Relaxed point defects in VHoO4 (I41/a)

Each is one defect in a periodic cell, named by the atoms that it adds and removes. Nearby atoms may have rearranged, and its site needn't be the most stable one. Unless it was free, the lattice is the bulk crystal's, which may come from another functional.

O in place of one V atom (Ho10O41V9, charge +1), loosely relaxed in r2SCAN:
60
Lattice="7.5058 2.5019 -5.558 -2.5019 7.5058 -5.558 7.5058 2.5019 5.558" pbc="T T T"
O 5.839 10.048 -9.039
O 6.843 7.565 -7.875
O 8.202 10.003 -7.843
Ho 5.086 8.75 -6.995
V 7.507 6.248 -6.948
O 3.775 7.055 -6.125
O 6.207 5.553 -6.046
O 8.787 6.925 -6.003
O 6.64 2.827 -5.124
O 3.854 4.517 -5.084
O 1.217 8.084 -5.107
O 6.233 8.07 -5.109
O 3.761 9.511 -5.071
O 8.79 9.475 -5.058
O 8.546 4.33 -5.007
Ho 4.929 6.421 -4.282
O 7.629 3.556 -4.241
V 2.564 3.755 -4.193
Ho 0.085 6.254 -4.229
V 2.476 8.796 -4.162
V 7.502 8.762 -4.159
Ho 10.046 11.243 -4.163
Ho 9.941 6.231 -4.12
O 3.313 2.498 -3.275
O 8.146 7.411 -3.262
O 3.163 7.475 -3.292
O 11.787 10.015 -3.262
O 6.781 10.066 -3.302
O 1.909 5.026 -3.222
O 5.904 5.003 -2.827
O 9.229 9.986 -2.356
O 0.762 2.467 -2.269
O 4.5 5.071 -2.32
O 9.132 5.056 -2.297
O 10.745 7.468 -2.334
O 5.644 7.584 -2.295
O 5.814 2.347 -2.235
Ho 2.504 1.227 -1.423
V 9.976 3.811 -1.413
Ho 7.433 6.305 -1.351
Ho 12.532 6.295 -1.394
V 10.02 8.756 -1.439
V 5.145 3.637 -1.335
Ho 2.452 6.31 -1.346
V 5 8.832 -1.3
O 3.722 3.058 -0.552
O 6.459 9.443 -0.575
O 8.72 3.048 -0.513
O 11.262 4.536 -0.489
O 3.653 8.034 -0.485
O 8.797 7.999 -0.484
O 6.283 4.463 -0.363
O 3.711 5.5 0.484
O 8.727 5.554 0.521
O 6.255 7.021 0.466
Ho 7.534 3.766 1.424
V 4.994 6.238 1.376
O 4.219 2.555 2.308
O 5.766 5.006 2.316
O 6.77 2.552 3.283

O in place of one V atom (Ho10O41V9, charge +3, atomic moments summing to 1.7 μB), loosely relaxed in r2SCAN:
60
Lattice="7.5058 2.5019 -5.558 -2.5019 7.5058 -5.558 7.5058 2.5019 5.558" pbc="T T T"
O 6.613 10.1 -8.402
O 8.024 9.984 -7.908
O 6.832 7.54 -7.817
V 7.075 5.941 -7.341
Ho 5.036 8.784 -6.882
O 6.025 5.422 -6.125
O 3.729 7.06 -6.021
O 8.5 6.329 -5.854
O 8.733 5.117 -5.344
O 8.801 9.244 -5.165
O 3.671 4.475 -5.092
O 6.213 7.936 -5.073
O 1.181 8.071 -5.097
O 3.771 9.49 -5.021
O 6.123 3.106 -4.835
Ho 0.115 6.196 -4.285
Ho 4.881 6.268 -4.211
V 7.489 8.676 -4.181
V 2.455 8.791 -4.171
V 2.479 3.721 -4.099
O 7.062 3.7 -4.062
Ho 9.977 11.189 -4.132
Ho 10.116 6.379 -4.04
O 6.701 4.893 -3.573
O 3.31 2.452 -3.258
O 6.806 9.989 -3.285
O 11.881 10.172 -3.283
O 1.8 5.023 -3.169
O 8.224 7.418 -3.249
O 3.115 7.495 -3.233
O 0.819 2.403 -2.375
O 4.348 5.052 -2.297
O 5.695 7.507 -2.297
O 10.888 7.568 -2.308
O 9.296 9.985 -2.343
O 5.787 2.428 -2.214
O 9.24 5.207 -2.191
Ho 2.557 1.224 -1.45
V 5.027 3.733 -1.374
Ho 2.642 6.285 -1.409
Ho 7.444 6.283 -1.39
V 5.024 8.812 -1.364
V 10.03 8.757 -1.388
V 9.83 3.856 -1.34
Ho 12.397 6.135 -1.324
O 3.708 3.088 -0.464
O 11.258 4.351 -0.494
O 6.288 4.497 -0.472
O 8.732 7.996 -0.544
O 3.73 8.084 -0.456
O 8.701 3.028 -0.368
O 6.266 9.589 -0.435
O 8.722 5.526 0.511
O 3.8 5.58 0.519
O 6.288 7.041 0.462
Ho 7.517 3.714 1.414
V 5.04 6.357 1.407
O 4.237 2.557 2.321
O 5.915 5.139 2.411
O 6.742 2.572 3.326

O in place of one V atom (Ho10O41V9, charge -1, atomic moments summing to 1.7 μB), loosely relaxed in r2SCAN:
60
Lattice="7.5058 2.5019 -5.558 -2.5019 7.5058 -5.558 7.5058 2.5019 5.558" pbc="T T T"
O 5.953 10.181 -8.995
O 8.226 9.978 -7.862
O 6.787 7.576 -7.817
Ho 4.993 8.762 -6.961
V 7.485 6.24 -6.933
O 3.816 7.015 -6.083
O 6.252 5.516 -5.983
O 8.778 6.913 -6.004
O 3.807 4.506 -5.074
O 1.28 8.029 -5.133
O 6.212 8.062 -5.065
O 3.794 9.49 -5.076
O 8.762 9.456 -5.066
O 8.865 4.366 -4.916
Ho 10.078 11.287 -4.262
V 2.512 3.745 -4.204
O 7.908 3.696 -4.181
Ho 0.075 6.255 -4.229
V 2.507 8.776 -4.175
Ho 4.979 6.33 -4.148
Ho 9.981 6.27 -4.104
V 7.486 8.776 -4.142
O 3.271 2.494 -3.292
O 1.77 4.992 -3.264
O 3.172 7.45 -3.307
O 6.786 10.115 -3.309
O 11.803 10.067 -3.273
O 8.179 7.455 -3.248
O 6.343 5.062 -2.951
O 5.79 2.432 -2.306
O 4.234 5.103 -2.256
O 9.178 5.113 -2.275
O 10.753 7.493 -2.297
O 9.269 9.995 -2.323
O 0.738 2.442 -2.242
O 5.649 7.637 -2.212
V 5.066 3.77 -1.462
V 9.946 3.785 -1.46
Ho 2.541 1.237 -1.42
Ho 2.455 6.223 -1.378
Ho 7.391 6.313 -1.368
V 10.028 8.759 -1.393
Ho 12.578 6.22 -1.342
V 4.891 8.899 -1.233
O 3.758 3.043 -0.565
O 8.682 3.031 -0.553
O 11.192 4.494 -0.509
O 3.659 7.827 -0.514
O 8.769 7.998 -0.477
O 6.377 9.514 -0.527
O 6.211 4.492 -0.391
O 13.798 5.155 0.128
O 8.701 5.514 0.501
O 6.281 7.02 0.515
O 3.707 5.475 0.569
Ho 7.501 3.762 1.392
V 4.998 6.25 1.404
O 4.22 2.53 2.289
O 5.777 5.028 2.352
O 6.734 2.487 3.153

O in place of one V atom (Ho10O41V9, charge -3), loosely relaxed in r2SCAN:
60
Lattice="7.5058 2.5019 -5.558 -2.5019 7.5058 -5.558 7.5058 2.5019 5.558" pbc="T T T"
O 6.16 10.31 -8.81
O 6.733 7.559 -7.779
O 8.282 9.899 -7.832
Ho 4.983 8.766 -6.96
V 7.451 6.225 -6.918
O 3.831 7.004 -6.062
O 6.245 5.471 -5.96
O 8.733 6.926 -6
O 1.346 8 -5.152
O 3.779 4.477 -5.084
O 3.834 9.497 -5.083
O 6.193 8.043 -5.038
O 8.747 9.439 -5.031
O 9.106 4.414 -4.939
Ho 10.058 11.254 -4.315
O 8.058 3.732 -4.213
V 2.501 3.757 -4.16
Ho 0.042 6.301 -4.209
V 2.544 8.781 -4.192
Ho 9.965 6.272 -4.119
V 7.452 8.772 -4.12
Ho 5.012 6.245 -3.997
O 3.252 2.426 -3.354
O 1.639 4.996 -3.296
O 3.192 7.47 -3.298
O 6.775 10.12 -3.289
O 11.798 10.054 -3.287
O 8.158 7.454 -3.236
O 6.299 5.029 -2.777
O 5.844 2.442 -2.382
O 3.958 5.001 -2.37
O 10.741 7.504 -2.28
O 9.287 10.013 -2.311
O 0.736 2.456 -2.249
O 9.194 5.187 -2.247
O 5.62 7.659 -2.179
V 9.881 3.741 -1.562
V 5.198 3.901 -1.635
Ho 2.598 1.32 -1.394
Ho 2.44 6.196 -1.373
Ho 12.524 6.185 -1.372
Ho 7.362 6.293 -1.372
V 10.027 8.773 -1.367
V 4.839 8.974 -1.182
O 3.863 3.073 -0.69
O 11.158 4.431 -0.604
O 8.677 3.03 -0.54
O 3.713 7.728 -0.462
O 8.753 8.019 -0.477
O 6.343 9.557 -0.522
O 6.182 4.539 -0.328
O 13.733 5.068 0.017
O 8.72 5.518 0.512
O 6.312 7.039 0.546
O 3.689 5.443 0.582
Ho 7.501 3.782 1.392
V 4.992 6.251 1.369
O 4.211 2.523 2.253
O 5.762 5.051 2.362
O 6.709 2.509 3.116

O in place of one V atom (Ho10O41V9, charge -5), loosely relaxed in r2SCAN:
60
Lattice="7.5058 2.5019 -5.558 -2.5019 7.5058 -5.558 7.5058 2.5019 5.558" pbc="T T T"
O 6.154 9.953 -8.388
O 8.517 9.967 -7.907
O 6.899 7.347 -7.677
Ho 5.136 8.686 -6.938
V 7.64 5.996 -6.712
O 6.138 5.375 -6.104
O 3.774 6.96 -6.047
O 8.721 7.253 -5.928
O 3.74 4.402 -5.147
O 1.244 8.047 -5.084
O 3.772 9.493 -5.097
O 6.169 7.968 -4.963
O 8.818 9.575 -4.993
V 2.467 3.694 -4.218
Ho 4.959 6.119 -4.193
Ho 9.84 6.201 -4.247
V 2.526 8.747 -4.166
V 7.501 8.797 -4.186
Ho 10.112 11.259 -4.246
Ho 0.001 6.283 -3.999
O 3.308 2.456 -3.352
O 6.236 4.255 -3.334
O 1.838 4.998 -3.299
O 6.817 5.602 -3.308
O 3.329 7.47 -3.332
O 6.786 10.07 -3.268
O 8.247 7.614 -3.182
O 11.819 9.952 -3.201
O 0.789 2.502 -2.447
O 5.8 2.223 -2.271
O 9.152 5.055 -2.328
O 10.704 7.444 -2.276
O 9.28 10.014 -2.271
O 4.261 5.169 -2.232
O 5.694 7.735 -1.992
V 9.777 3.592 -1.637
V 5.18 3.756 -1.632
Ho 2.514 1.324 -1.393
Ho 12.458 6.093 -1.436
V 9.998 8.737 -1.387
Ho 2.547 6.243 -1.335
Ho 7.42 6.409 -1.347
V 4.885 9.015 -1.083
O 3.828 3.063 -0.72
O 11.09 4.383 -0.698
O 6.34 4.487 -0.564
O 8.779 2.927 -0.353
O 8.733 8.035 -0.429
O 3.829 7.71 -0.31
O 6.336 9.635 -0.343
O 1.241 2.377 0.016
O 13.699 5.074 0.03
O 8.674 5.495 0.458
O 3.678 5.377 0.584
O 6.348 6.979 0.598
Ho 7.494 3.723 1.367
V 4.98 6.212 1.363
O 4.215 2.561 2.185
O 5.719 4.919 2.231
O 6.751 2.506 3.152

O in place of one V atom (Ho10O41V9, charge +2, atomic moments summing to 0.9 μB), loosely relaxed in r2SCAN:
60
Lattice="7.5058 2.5019 -5.558 -2.5019 7.5058 -5.558 7.5058 2.5019 5.558" pbc="T T T"
O 6.574 10.039 -8.375
O 7.98 9.967 -7.872
O 6.844 7.454 -7.793
V 7.39 6.073 -6.956
Ho 5.055 8.723 -6.887
O 6.034 5.45 -6.137
O 8.852 6.737 -5.999
O 3.705 7.038 -6
O 8.729 5.33 -5.497
O 3.715 4.462 -5.094
O 6.246 7.915 -5.078
O 1.134 8.038 -5.078
O 8.776 9.364 -5.12
O 3.782 9.449 -5.009
O 6.17 3.127 -4.865
Ho 0.06 6.144 -4.268
Ho 4.868 6.272 -4.201
V 7.484 8.719 -4.161
V 2.44 8.753 -4.183
V 2.494 3.72 -4.137
O 7.108 3.761 -4.128
Ho 10.125 6.341 -4.054
Ho 10.005 11.195 -4.107
O 6.671 4.885 -3.545
O 8.233 7.45 -3.256
O 11.881 10.11 -3.256
O 3.284 2.467 -3.224
O 1.793 5.018 -3.237
O 3.089 7.465 -3.22
O 6.76 9.996 -3.244
O 0.687 2.441 -2.396
O 5.845 2.418 -2.266
O 4.314 5.028 -2.293
O 5.689 7.491 -2.295
O 10.8 7.544 -2.28
O 9.263 10.024 -2.314
O 9.207 5.156 -2.221
Ho 2.507 1.273 -1.405
V 5.057 3.708 -1.413
Ho 2.603 6.24 -1.378
Ho 12.433 6.2 -1.383
Ho 7.453 6.294 -1.401
V 5.011 8.797 -1.361
V 9.988 8.771 -1.382
V 9.832 3.865 -1.296
O 11.269 4.394 -0.498
O 6.321 4.479 -0.531
O 8.708 7.992 -0.528
O 3.718 8.08 -0.453
O 3.834 3.01 -0.438
O 6.233 9.594 -0.417
O 8.705 2.999 -0.344
O 8.769 5.474 0.464
O 3.724 5.574 0.493
O 6.301 6.983 0.461
Ho 7.457 3.719 1.402
V 5.022 6.28 1.391
O 4.222 2.493 2.331
O 5.71 4.979 2.274
O 6.734 2.552 3.325

O in place of one V atom (Ho10O41V9, charge +4, atomic moments summing to 2.6 μB), loosely relaxed in r2SCAN:
60
Lattice="7.5058 2.5019 -5.558 -2.5019 7.5058 -5.558 7.5058 2.5019 5.558" pbc="T T T"
O 6.399 10.023 -8.507
O 7.612 10.271 -8.005
O 6.88 7.581 -7.812
V 7.12 5.972 -7.353
Ho 4.986 8.724 -6.842
O 6.047 5.462 -6.151
O 3.688 7.024 -5.996
O 8.525 6.32 -5.872
O 8.756 5.098 -5.377
O 8.804 9.244 -5.217
O 3.702 4.466 -5.061
O 6.217 7.911 -5.057
O 1.144 8.071 -5.104
O 3.763 9.446 -5.003
O 6.111 3.137 -4.844
Ho 0.147 6.197 -4.305
Ho 4.867 6.301 -4.206
V 7.498 8.691 -4.209
V 2.418 8.784 -4.168
V 2.537 3.718 -4.079
O 7.045 3.751 -4.076
Ho 10.052 11.175 -4.105
Ho 10.117 6.366 -4.032
O 6.693 4.958 -3.619
O 8.241 7.451 -3.258
O 6.825 10.006 -3.303
O 11.915 10.135 -3.263
O 3.365 2.478 -3.241
O 1.814 4.99 -3.172
O 3.007 7.475 -3.203
O 0.856 2.446 -2.451
O 4.381 5.039 -2.297
O 5.658 7.513 -2.318
O 10.889 7.54 -2.287
O 9.298 9.971 -2.34
O 5.803 2.413 -2.219
O 9.183 5.166 -2.214
Ho 2.557 1.218 -1.462
Ho 7.378 6.319 -1.453
V 5.053 3.718 -1.368
Ho 12.457 6.164 -1.35
Ho 2.717 6.275 -1.358
V 10.008 8.727 -1.392
V 5.032 8.818 -1.356
V 9.697 4.188 -0.923
O 3.73 3.082 -0.461
O 11.329 4.372 -0.461
O 6.326 4.481 -0.477
O 8.746 7.915 -0.528
O 6.293 9.568 -0.451
O 8.689 2.908 -0.378
O 3.762 8.082 -0.426
O 8.885 5.329 0.383
O 3.828 5.559 0.533
O 6.346 7.016 0.469
Ho 7.495 3.645 1.417
V 5.078 6.339 1.402
O 4.239 2.558 2.325
O 5.937 5.136 2.414
O 6.756 2.582 3.335

O in place of one V atom (Ho10O41V9, charge -2, atomic moments summing to 0.9 μB), loosely relaxed in r2SCAN:
60
Lattice="7.5058 2.5019 -5.558 -2.5019 7.5058 -5.558 7.5058 2.5019 5.558" pbc="T T T"
O 5.933 10.216 -8.995
O 8.207 9.988 -7.883
O 6.769 7.59 -7.789
V 7.474 6.238 -6.931
Ho 4.963 8.735 -6.933
O 3.812 6.985 -6.058
O 6.259 5.499 -5.973
O 8.766 6.906 -6.001
O 3.803 4.483 -5.065
O 1.284 8.031 -5.138
O 3.82 9.486 -5.076
O 8.743 9.456 -5.07
O 6.204 8.038 -5.034
O 8.89 4.386 -4.895
Ho 10.09 11.277 -4.282
V 2.503 3.75 -4.186
O 7.911 3.716 -4.195
Ho 0.061 6.27 -4.247
V 2.525 8.776 -4.188
Ho 10.016 6.277 -4.121
V 7.477 8.766 -4.134
Ho 5.036 6.231 -4.002
O 3.264 2.461 -3.325
O 1.678 4.992 -3.299
O 3.172 7.465 -3.299
O 8.198 7.452 -3.25
O 6.792 10.117 -3.307
O 11.815 10.061 -3.275
O 6.361 5.038 -2.828
O 5.815 2.443 -2.341
O 4.012 5.05 -2.291
O 9.234 5.115 -2.275
O 10.757 7.478 -2.287
O 9.292 10.007 -2.319
O 0.745 2.446 -2.243
O 5.65 7.653 -2.188
V 5.143 3.877 -1.572
V 9.943 3.779 -1.451
Ho 2.602 1.287 -1.433
Ho 2.42 6.229 -1.384
Ho 7.372 6.263 -1.4
V 10.031 8.753 -1.387
Ho 12.573 6.214 -1.35
V 4.876 8.939 -1.211
O 8.657 3.022 -0.564
O 3.825 3.06 -0.629
O 11.206 4.473 -0.519
O 3.688 7.784 -0.498
O 8.766 8.008 -0.478
O 6.375 9.557 -0.535
O 6.173 4.529 -0.332
O 13.778 5.121 0.077
O 8.728 5.495 0.488
O 6.299 7.038 0.52
O 3.686 5.479 0.582
Ho 7.502 3.763 1.391
V 5.003 6.254 1.381
O 4.244 2.54 2.27
O 5.779 5.053 2.358
O 6.733 2.505 3.139

O in place of one V atom (Ho10O41V9, charge -4, atomic moments summing to 0.9 μB), loosely relaxed in r2SCAN:
60
Lattice="7.5058 2.5019 -5.558 -2.5019 7.5058 -5.558 7.5058 2.5019 5.558" pbc="T T T"
O 6.134 9.988 -8.4
O 8.5 9.956 -7.876
O 6.89 7.367 -7.691
Ho 5.147 8.702 -6.955
V 7.641 6.006 -6.716
O 6.124 5.424 -6.108
O 3.776 6.984 -6.05
O 8.762 7.225 -5.951
O 8.722 4.865 -5.51
O 3.753 4.421 -5.128
O 1.217 8.034 -5.058
O 3.743 9.5 -5.097
O 6.184 7.994 -4.981
O 8.817 9.551 -5.004
Ho 10.078 11.287 -4.282
V 2.482 3.703 -4.199
Ho 4.952 6.206 -4.239
Ho 9.855 6.204 -4.228
V 2.506 8.737 -4.156
V 7.51 8.81 -4.175
Ho -0.023 6.278 -3.982
O 6.355 4.406 -3.596
O 6.941 5.612 -3.449
O 3.284 2.466 -3.296
O 1.842 5.005 -3.288
O 3.309 7.443 -3.334
O 6.777 10.068 -3.252
O 8.254 7.617 -3.178
O 11.817 10.001 -3.231
O 0.765 2.48 -2.423
O 5.766 2.326 -2.275
O 4.337 5.008 -2.309
O 9.165 5.079 -2.3
O 10.725 7.483 -2.298
O 9.281 10.041 -2.265
O 5.68 7.634 -2.044
V 9.794 3.605 -1.613
V 5.073 3.67 -1.453
Ho 2.451 1.267 -1.362
Ho 12.472 6.097 -1.396
Ho 2.55 6.209 -1.374
V 10.001 8.756 -1.397
Ho 7.467 6.408 -1.323
V 4.878 8.942 -1.125
O 11.097 4.394 -0.649
O 6.354 4.472 -0.591
O 3.781 3.017 -0.54
O 8.781 2.938 -0.353
O 3.737 7.754 -0.401
O 8.738 8.037 -0.44
O 6.326 9.556 -0.366
O 13.719 5.119 0.079
O 3.736 5.403 0.546
O 8.676 5.507 0.484
O 6.32 6.954 0.59
Ho 7.5 3.721 1.37
V 4.998 6.196 1.418
O 4.215 2.535 2.229
O 5.729 4.886 2.257
O 6.748 2.465 3.161

Ho in place of one O atom (Ho11O39V10, charge +1), loosely relaxed in r2SCAN:
60
Lattice="7.5058 2.5019 -5.558 -2.5019 7.5058 -5.558 7.5058 2.5019 5.558" pbc="T T T"
O 5.867 10.002 -8.794
O 6.637 7.504 -7.862
O 8.255 9.813 -7.757
V 7.532 6.287 -7.005
Ho 4.951 8.736 -6.974
O 3.702 7.025 -6.006
O 8.896 6.977 -6.028
O 6.328 5.674 -5.806
O 6.248 2.963 -5.053
O 3.704 4.479 -5.116
O 6.314 8.172 -5.109
O 1.161 7.951 -5
O 3.813 9.48 -5
V 7.181 9.7 -4.978
O 8.776 4.666 -4.934
O 8.886 9.387 -4.908
Ho 10.589 6.096 -4.186
Ho 4.766 6.163 -4.153
Ho 7.703 6.735 -4.191
V 2.549 8.622 -4.193
Ho 9.998 11.267 -4.16
V 2.486 3.688 -4.13
V 7.524 3.707 -4.118
Ho -0.011 6.194 -4.131
O 6.722 10.294 -3.444
O 11.69 10.071 -3.255
O 3.297 2.519 -3.165
O 1.7 4.932 -3.215
O 6.699 5.023 -3.217
O 3.298 7.418 -3.173
O 10.469 7.636 -2.483
O 5.851 2.483 -2.388
O 9.192 5.369 -2.386
O 6.111 7.466 -2.414
O 4.203 5.02 -2.291
O 0.643 2.364 -2.204
O 9.152 10.073 -2.225
V 10.222 3.916 -1.786
V 5.017 3.707 -1.493
V 5.109 8.669 -1.481
Ho 2.434 1.248 -1.356
V 9.886 8.785 -1.364
Ho 2.523 6.239 -1.339
Ho 12.567 6.144 -1.209
Ho 7.466 6.045 -1.124
O 8.739 3.102 -0.616
O 3.86 2.849 -0.513
O 3.881 7.943 -0.528
O 8.631 7.934 -0.511
O 6.271 9.486 -0.493
O 6.194 4.405 -0.421
O 11.249 4.488 -0.396
O 3.785 5.512 0.465
O 8.677 5.407 0.633
O 6.279 6.895 0.624
Ho 7.301 3.809 1.508
V 4.937 6.253 1.495
O 5.487 4.837 2.407
O 4.186 2.195 2.604
O 6.782 2.464 3.286

Ho in place of one O atom (Ho11O39V10, charge +3, atomic moments summing to 1.9 μB), loosely relaxed in r2SCAN:
60
Lattice="7.5058 2.5019 -5.558 -2.5019 7.5058 -5.558 7.5058 2.5019 5.558" pbc="T T T"
O 5.878 9.987 -8.852
O 6.707 7.368 -7.867
O 8.085 9.675 -7.356
Ho 5 8.704 -7.005
V 7.475 6.235 -6.828
O 3.856 6.944 -6.026
O 6.207 5.482 -5.927
O 8.783 6.942 -5.89
V 7.387 9.854 -5.489
O 6.508 8.321 -5.278
O 3.66 4.51 -5.18
O 6.267 2.951 -5.076
O 8.82 4.428 -5.082
O 1.347 7.716 -4.996
O 3.784 9.363 -4.984
O 9.029 9.413 -4.853
Ho 10.218 6.116 -4.29
V 7.542 3.717 -4.171
Ho -0.047 6.059 -4.171
V 2.496 3.733 -4.12
Ho 4.991 6.143 -4.131
V 2.549 8.574 -4.111
Ho 10.045 11.277 -4.131
O 6.857 10.27 -3.597
O 11.73 10.028 -3.268
O 3.326 2.569 -3.157
O 1.782 5.042 -3.248
O 6.786 4.971 -3.244
Ho 7.844 8.418 -3.211
O 3.33 7.402 -3.13
O 10.361 7.723 -2.53
O 9.203 5.412 -2.435
O 6.001 7.438 -2.425
O 5.833 2.442 -2.319
O 4.296 4.975 -2.282
O 0.645 2.46 -2.213
O 9.129 10 -2.174
V 10.141 4.007 -1.815
V 5.025 8.645 -1.461
Ho 2.403 1.295 -1.428
V 4.962 3.627 -1.424
Ho 2.533 6.16 -1.315
Ho 12.537 6.159 -1.261
Ho 7.439 5.839 -1.177
V 9.962 8.752 -1.231
O 8.561 3.345 -0.695
O 8.515 7.861 -0.717
O 6.318 9.405 -0.625
O 3.785 2.78 -0.463
O 3.831 7.94 -0.488
O 6.112 4.299 -0.353
O 11.16 4.388 -0.397
O 3.768 5.429 0.455
O 6.239 6.831 0.553
O 8.662 5.491 0.682
Ho 7.393 3.734 1.501
V 4.935 6.176 1.474
O 5.52 4.822 2.411
O 4.096 2.194 2.482
O 6.754 2.445 3.276

Ho in place of one O atom (Ho11O39V10, charge +5), loosely relaxed in r2SCAN:
60
Lattice="7.5058 2.5019 -5.558 -2.5019 7.5058 -5.558 7.5058 2.5019 5.558" pbc="T T T"
O 5.843 10.039 -8.751
O 6.643 7.533 -7.861
O 8.344 9.891 -7.85
V 7.487 6.325 -6.989
Ho 4.864 8.654 -6.987
O 3.735 6.761 -6.246
O 8.769 7.026 -6.024
O 6.35 5.63 -5.885
O 3.72 4.365 -5.152
O 6.32 3.034 -4.964
O 1.272 8.014 -4.962
O 6.255 8.135 -5.029
O 3.749 9.414 -5.012
O 8.849 4.678 -4.924
O 8.75 9.382 -4.889
V 7.081 9.665 -4.887
Ho 4.801 6.063 -4.243
V 2.469 3.687 -4.132
V 7.612 3.777 -4.085
Ho 10.701 6.088 -4.144
Ho 0.005 6.22 -4.134
V 2.587 8.594 -4.061
Ho 10.009 11.274 -4.098
Ho 7.842 6.992 -4.018
O 6.65 10.339 -3.424
O 11.626 9.996 -3.258
O 3.258 2.503 -3.19
O 1.736 4.951 -3.211
O 6.865 5.15 -3.211
O 3.391 7.348 -3.212
O 9.68 7.627 -2.857
O 5.827 2.484 -2.362
O 0.565 2.47 -2.279
O 4.297 4.995 -2.348
O 9.365 5.152 -2.338
O 6.186 7.532 -2.349
O 9.098 10.176 -2.166
V 10.27 3.864 -1.642
V 5.018 3.706 -1.47
V 9.762 8.767 -1.497
Ho 2.585 6.197 -1.391
V 5.17 8.685 -1.425
Ho 2.385 1.327 -1.345
Ho 12.71 6.138 -1.179
Ho 7.512 6.068 -1.088
O 3.786 2.93 -0.558
O 8.839 3.054 -0.639
O 3.918 7.946 -0.504
O 6.219 4.395 -0.435
O 11.328 4.393 -0.422
O 8.651 7.985 -0.446
O 6.29 9.523 -0.423
O 3.756 5.502 0.394
O 8.701 5.357 0.613
O 6.321 6.852 0.656
V 4.898 6.262 1.409
Ho 7.207 3.856 1.522
O 5.253 4.812 2.389
O 4.331 2.237 2.647
O 6.852 2.466 3.307

Ho in place of one O atom (Ho11O39V10, charge +4, atomic moments summing to 0.9 μB), loosely relaxed in r2SCAN:
60
Lattice="7.5058 2.5019 -5.558 -2.5019 7.5058 -5.558 7.5058 2.5019 5.558" pbc="T T T"
O 5.86 10.061 -8.761
O 6.623 7.492 -7.861
O 8.305 9.805 -7.801
V 7.469 6.302 -6.965
Ho 4.875 8.682 -6.993
O 3.74 6.796 -6.222
O 8.756 7.011 -6.008
O 6.323 5.599 -5.892
O 3.734 4.395 -5.131
O 6.298 8.164 -5.071
O 6.346 3.025 -4.967
O 1.269 7.963 -4.968
O 3.74 9.402 -5.011
V 7.103 9.723 -4.974
O 8.866 4.657 -4.941
O 8.783 9.374 -4.892
Ho 4.832 6.072 -4.229
V 2.481 3.684 -4.138
V 7.617 3.8 -4.09
Ho 10.692 6.078 -4.099
Ho 0.005 6.196 -4.119
V 2.579 8.564 -4.074
Ho 9.974 11.282 -4.121
Ho 7.882 7.1 -3.971
O 6.68 10.35 -3.475
O 11.635 10.016 -3.275
O 3.262 2.531 -3.15
O 1.741 4.94 -3.216
O 6.862 5.188 -3.245
O 3.39 7.336 -3.208
O 9.765 7.72 -2.863
O 5.827 2.505 -2.367
O 6.202 7.533 -2.369
O 0.557 2.459 -2.27
O 4.298 5.004 -2.33
O 9.336 5.282 -2.322
O 9.099 10.201 -2.155
V 10.245 3.859 -1.709
V 4.997 3.7 -1.459
V 9.771 8.797 -1.472
Ho 2.556 6.208 -1.376
V 5.18 8.677 -1.437
Ho 2.378 1.327 -1.347
Ho 12.667 6.064 -1.161
Ho 7.527 6.021 -1.101
O 8.718 3.069 -0.654
O 3.782 2.912 -0.526
O 3.942 7.93 -0.523
O 8.647 7.963 -0.466
O 6.199 4.386 -0.427
O 11.349 4.4 -0.389
O 6.305 9.504 -0.435
O 3.759 5.495 0.398
O 8.701 5.356 0.63
O 6.32 6.822 0.669
V 4.893 6.246 1.428
Ho 7.214 3.837 1.515
O 5.232 4.776 2.395
O 4.316 2.185 2.636
O 6.861 2.457 3.296

Ho in place of one V atom (Ho11O40V9, charge -1, atomic moments summing to 0.9 μB), loosely relaxed in r2SCAN:
60
Lattice="7.5058 2.5019 -5.558 -2.5019 7.5058 -5.558 7.5058 2.5019 5.558" pbc="T T T"
O 5.999 9.762 -8.615
O 6.769 7.33 -7.761
O 8.352 9.935 -7.837
Ho 5.049 8.72 -6.964
V 7.562 6.136 -6.835
O 3.794 6.965 -6.055
O 8.829 7.052 -6.044
O 6.299 5.347 -5.915
O 3.764 4.493 -5.079
O 1.24 8.018 -5.079
O 6.234 7.978 -5.055
O 3.811 9.485 -5.08
O 8.762 9.478 -5.066
V 2.487 3.741 -4.191
Ho 10.068 6.307 -4.208
V 2.515 8.771 -4.191
V 7.488 8.759 -4.152
Ho 9.94 11.208 -4.198
Ho 7.509 3.755 -4.144
Ho 0.035 6.222 -4.113
Ho 4.969 6.288 -4.117
O 3.26 2.478 -3.288
O 1.764 5.005 -3.273
O 3.241 7.507 -3.274
O 8.257 7.505 -3.258
O 11.756 10.01 -3.256
O 6.782 10.061 -3.26
O 6.512 5.251 -3.059
O 5.884 2.566 -2.45
O 9.124 4.945 -2.449
O 0.759 2.458 -2.32
O 4.158 5.082 -2.28
O 10.714 7.462 -2.282
O 9.295 10.058 -2.278
O 5.735 7.678 -2.208
V 9.9 3.67 -1.518
V 5.11 3.84 -1.518
Ho 2.56 1.304 -1.391
Ho 12.445 6.207 -1.397
Ho 2.502 6.258 -1.383
Ho 7.461 6.293 -1.407
V 10.006 8.759 -1.387
V 4.951 8.877 -1.285
O 3.928 3.028 -0.579
O 11.078 4.487 -0.579
O 8.721 2.987 -0.457
O 6.287 4.524 -0.456
O 3.678 7.978 -0.484
O 8.712 8.051 -0.498
O 6.205 9.664 -0.357
O 1.499 2.247 0.281
O 13.509 5.258 0.281
O 3.746 5.542 0.49
O 8.697 5.531 0.477
O 6.274 7.035 0.504
Ho 7.505 3.756 1.381
V 5.02 6.254 1.408
O 4.244 2.528 2.27
O 5.726 4.951 2.296
O 6.744 2.551 3.239
